Relaxed structures from a DFT study of the reaction O-H* + SiMe3(NMe2) → O-SiMe3* + HNMe2 (first ligand exchange) on Si(100)-(2×1), with one OH and one H on each dimer, and every OH on the same side of the row

They can include metastable forms and reference structures, such as a clean host or a free molecule. Learned potentials proposed many of the starting structures, and made any amorphous part.

A slab (C3H32O4Si57), relaxed in r2SCAN+rVV10 with the first 32 atoms held:
96
Lattice="10.8715 0 0 0 10.8715 0 0 0 30" pbc="T T F"
H 0.806 0.806 6.005
H 6.239 0.804 6
H 1.912 1.912 6.005
H 7.35 1.914 6
H 3.524 3.524 6.005
H 8.957 3.522 6
H 4.63 4.63 6.005
H 10.068 4.632 6
H 0.804 6.239 6
H 6.242 6.242 6.005
H 7.348 7.348 6.005
H 1.914 7.35 6
H 3.522 8.957 6
H 8.959 8.959 6.005
H 4.632 10.068 6
H 10.066 10.066 6.005
Si 0 0 6.928
Si 5.436 0 6.928
Si 2.718 2.718 6.928
Si 8.154 2.718 6.928
Si 0 5.436 6.928
Si 5.436 5.436 6.928
Si 2.718 8.154 6.928
Si 8.154 8.154 6.928
Si 4.077 1.359 8.287
Si 9.513 1.359 8.287
Si 1.359 4.077 8.287
Si 6.795 4.077 8.287
Si 4.077 6.795 8.287
Si 9.513 6.795 8.287
Si 1.359 9.513 8.287
Si 6.795 9.513 8.287
Si 8.129 0.022 9.643
Si 5.451 2.694 9.643
Si 10.85 2.742 9.645
Si 8.182 5.415 9.642
Si 2.693 5.458 9.644
Si 0.019 8.127 9.642
Si 5.414 8.178 9.643
Si 2.74 10.858 9.644
Si 1.363 1.369 10.929
Si 4.064 4.068 10.924
Si 6.803 6.799 10.916
Si 9.506 9.505 10.919
Si 6.79 1.358 11.077
Si 9.52 4.082 11.082
Si 1.352 6.789 11.08
Si 4.079 9.52 11.076
Si 5.459 5.412 12.211
Si 0.016 10.849 12.222
Si 2.709 2.725 12.276
Si 8.155 8.15 12.256
Si 5.437 0.001 12.485
Si 8.159 2.714 12.464
Si 0.008 5.428 12.499
Si 2.717 8.155 12.458
Si 9.592 1.273 13.679
Si 4.01 1.427 13.741
Si 6.732 4.136 13.719
Si 4.158 6.711 13.656
Si 9.448 6.863 13.738
Si 6.861 9.446 13.747
Si 1.295 9.573 13.725
Si 1.423 4.01 13.795
Si 2.216 0.493 14.944
Si 4.94 3.224 14.943
Si 3.254 4.965 14.948
Si 7.641 5.939 14.928
Si 5.91 7.629 14.921
Si 10.371 8.661 14.944
Si 8.665 10.382 14.944
Si 0.472 2.176 14.967
H 2.579 0.104 16.34
H 5.318 2.869 16.345
H 7.968 5.573 16.34
H 10.742 8.301 16.348
O 5.306 7.94 16.448
O 10.765 2.447 16.478
O 2.882 5.488 16.484
O 8.193 10.821 16.48
H 3.446 6.2 16.808
H 8.755 0.604 16.908
H 5.841 8.503 17.015
H 0.512 5.39 17.26
H 2.663 3.143 17.735
H 9.702 5.089 17.738
Si 0.206 3.053 17.991
C 10.745 4.88 17.985
C 1.972 2.68 18.444
H 2.164 1.605 18.462
H 8.855 2.34 18.816
H 0.081 5.316 18.966
H 10.068 1.083 19.116
C 9.89 2.162 19.119
H 2.211 3.081 19.433
H 9.987 2.505 20.152
